Relaxed structures from a DFT study of the fcc Rh(111) / about 10 Å of melt-quenched Ta3SiN2 / fcc Rh(111) junction

They can include metastable forms and reference structures, such as a clean host or a free molecule. Learned potentials proposed many of the starting structures, and made any amorphous part.

One of the parted halves (Rh48), relaxed in r2SCAN with the first 24 atoms held:
48
Lattice="9.31 0 0 -4.655 8.0626 0 0 0 43" pbc="T T F"
Rh 3.103 0 6.5
Rh 7.758 0 6.5
Rh 0.776 1.344 6.5
Rh 5.431 1.344 6.5
Rh -1.552 2.688 6.5
Rh 3.103 2.688 6.5
Rh 0.776 4.031 6.5
Rh 5.431 4.031 6.5
Rh -1.552 5.375 6.5
Rh 3.103 5.375 6.5
Rh -3.879 6.719 6.5
Rh 0.776 6.719 6.5
Rh 1.552 0 8.694
Rh 6.207 0 8.694
Rh -0.776 1.344 8.694
Rh 3.879 1.344 8.694
Rh 1.552 2.688 8.694
Rh 6.207 2.688 8.694
Rh -0.776 4.031 8.694
Rh 3.879 4.031 8.694
Rh -3.103 5.375 8.694
Rh 1.552 5.375 8.694
Rh -0.776 6.719 8.694
Rh 3.879 6.719 8.694
Rh 0 0 10.843
Rh 4.655 0 10.843
Rh 2.328 1.344 10.843
Rh 6.983 1.344 10.844
Rh 0 2.687 10.843
Rh 4.655 2.687 10.844
Rh -2.327 4.031 10.843
Rh 2.328 4.031 10.843
Rh 0 5.375 10.844
Rh 4.655 5.375 10.843
Rh -2.327 6.719 10.843
Rh 2.328 6.719 10.843
Rh 3.102 -0.001 13.006
Rh 7.757 0 13.006
Rh 0.774 1.343 13.006
Rh 5.429 1.344 13.006
Rh 3.102 2.688 13.006
Rh 7.757 2.688 13.006
Rh 0.775 4.031 13.006
Rh 5.43 4.031 13.005
Rh -1.553 5.375 13.006
Rh 3.102 5.375 13.005
Rh 0.775 6.719 13.006
Rh 5.43 6.719 13.006

One of the parted halves (Rh48, net moment 0.6 μB), relaxed in r2SCAN with the first 24 atoms held:
48
Lattice="9.31 0 0 -4.655 8.0626 0 0 0 43" pbc="T T F"
Rh 3.103 0 6.5
Rh 7.758 0 6.5
Rh 0.776 1.344 6.5
Rh 5.431 1.344 6.5
Rh -1.552 2.688 6.5
Rh 3.103 2.688 6.5
Rh 0.776 4.031 6.5
Rh 5.431 4.031 6.5
Rh -1.552 5.375 6.5
Rh 3.103 5.375 6.5
Rh -3.879 6.719 6.5
Rh 0.776 6.719 6.5
Rh 1.552 0 8.694
Rh 6.207 0 8.694
Rh -0.776 1.344 8.694
Rh 3.879 1.344 8.694
Rh 1.552 2.688 8.694
Rh 6.207 2.688 8.694
Rh -0.776 4.031 8.694
Rh 3.879 4.031 8.694
Rh -3.103 5.375 8.694
Rh 1.552 5.375 8.694
Rh -0.776 6.719 8.694
Rh 3.879 6.719 8.694
Rh 0.001 0 10.857
Rh 4.655 0 10.857
Rh 2.327 1.343 10.856
Rh 6.982 1.344 10.856
Rh 0 2.687 10.856
Rh 4.654 2.688 10.857
Rh -2.328 4.031 10.857
Rh 2.327 4.031 10.857
Rh -0.001 5.375 10.856
Rh 4.655 5.375 10.856
Rh -2.328 6.719 10.856
Rh 2.327 6.719 10.857
Rh 3.104 -0.001 13.021
Rh 7.759 0 13.021
Rh 0.776 1.343 13.021
Rh 5.431 1.343 13.021
Rh -1.551 2.688 13.02
Rh 3.104 2.688 13.021
Rh 0.777 4.031 13.021
Rh 5.432 4.032 13.02
Rh -1.552 5.375 13.02
Rh 3.104 5.375 13.021
Rh -3.878 6.719 13.02
Rh 0.777 6.719 13.021

One of the parted halves (N18Rh72Si9Ta27), relaxed in r2SCAN with the first 24 atoms held:
126
Lattice="9.31 0 0 -4.655 8.0626 0 0 0 43" pbc="T T F"
Rh 2.726 0.873 33.898
Rh 7.381 0.873 33.898
Rh 0.399 2.216 33.898
Rh 5.054 2.216 33.898
Rh -1.929 3.56 33.898
Rh 2.726 3.56 33.898
Rh 0.399 4.904 33.898
Rh 5.054 4.904 33.898
Rh -1.929 6.248 33.898
Rh 2.726 6.248 33.898
Rh -4.256 7.591 33.898
Rh 0.399 7.591 33.898
Rh 1.175 0.873 36.092
Rh 5.83 0.873 36.092
Rh -1.153 2.216 36.092
Rh 3.502 2.216 36.092
Rh 1.175 3.56 36.092
Rh 5.83 3.56 36.092
Rh -1.153 4.904 36.092
Rh 3.502 4.904 36.092
Rh -3.48 6.248 36.092
Rh 1.175 6.248 36.092
Rh -1.153 7.591 36.092
Rh 3.502 7.591 36.092
Rh 1.425 5.427 14.757
Rh 3.995 6.977 14.886
Rh 5.981 2.879 15.103
Rh 6.007 0.066 15.314
Rh -0.971 4.069 15.278
Rh -3.167 5.609 15.35
Rh 8.356 1.438 15.404
Rh 3.792 4.325 15.543
Rh 1.495 2.876 15.698
Rh -0.8 6.789 15.675
Rh 1.406 0.182 15.816
Si 2.627 6.382 16.441
Rh 3.899 1.617 16.759
Si 0.529 5.023 16.805
Si 6.471 1.579 16.967
Ta 6.258 4.128 17.33
Si -2.336 6.803 17.411
Ta -0.486 2.7 17.534
Si 1.778 1.583 17.764
Ta 2.958 3.964 17.827
Ta 0.49 7.516 17.88
N 2.668 7.03 18.051
Ta 4.54 7.937 18.254
N -1.409 4.117 18.679
N 4.938 4.291 18.892
Ta 5.023 2.093 19.231
Ta 2.836 0.092 19.607
N 2.312 4.842 19.565
Ta 0.338 4.426 19.777
Ta -2.542 5.441 19.761
N 8.314 0.581 19.889
N 5.018 0.065 20.047
Ta 2.285 6.91 20.096
N 3.464 2.306 20.689
N 6.322 2.546 20.744
Ta 3.951 4.413 20.703
N 0.466 2.886 21.094
Ta -4.278 7.482 21.092
N -1.225 4.976 21.268
N 5.52 5.509 21.495
Ta 8.091 1.659 21.573
Ta -0.13 6.742 21.64
N -2.088 7.843 21.685
Ta 4.949 1.504 22.047
Ta 1.958 1.792 22.02
Ta 6.525 3.844 22.428
Si 2.163 5.384 22.445
Ta -0.025 4.043 22.769
N 6.55 1.888 23.305
Ta -2.738 6.601 23.283
Ta 2.329 7.792 23.267
Si 0.142 0.439 23.601
N 3.551 1.737 23.665
N -0.609 6.158 23.8
N 5.665 4.906 24.098
Ta 4.649 3.217 24.68
N 0.055 3.688 24.81
Ta -0.499 8.048 24.775
Ta 7.883 2.164 24.871
Ta 1.707 2.395 24.915
N 2.907 4.207 25.029
Ta 4.125 6.068 24.996
Ta 1.213 5.429 25.056
Ta -1.779 4.898 25.223
Si -2.945 7.599 25.567
Si 2.057 7.867 25.686
Rh 5.157 2.158 26.829
Rh 2.771 0.944 27.077
Rh 2.761 3.592 27.109
Rh 5.101 4.882 27.235
Rh 0.421 2.198 27.293
Rh 2.722 6.24 27.327
Rh -4.334 7.535 27.324
Rh 0.377 7.562 27.263
Rh 7.456 0.96 27.437
Rh -1.925 3.526 27.371
Rh 0.369 4.897 27.423
Rh -1.934 6.285 27.362
Rh 3.511 2.228 29.4
Rh 1.18 0.88 29.512
Rh 5.82 0.88 29.524
Rh 5.815 3.536 29.517
Rh 1.192 3.55 29.509
Rh 3.516 4.902 29.516
Rh -3.479 6.242 29.532
Rh -1.138 7.62 29.539
Rh -1.132 2.244 29.62
Rh -1.175 4.904 29.596
Rh 1.159 6.238 29.568
Rh 3.488 7.6 29.579
Rh -0.375 0.868 31.747
Rh 4.272 0.884 31.716
Rh 1.966 2.218 31.711
Rh 6.593 2.214 31.74
Rh 4.273 3.556 31.72
Rh -2.718 4.903 31.739
Rh 1.962 4.893 31.729
Rh 4.277 6.241 31.733
Rh -0.384 6.257 31.745
Rh -2.71 7.601 31.718
Rh 1.937 7.584 31.744
Rh -0.365 3.568 31.757
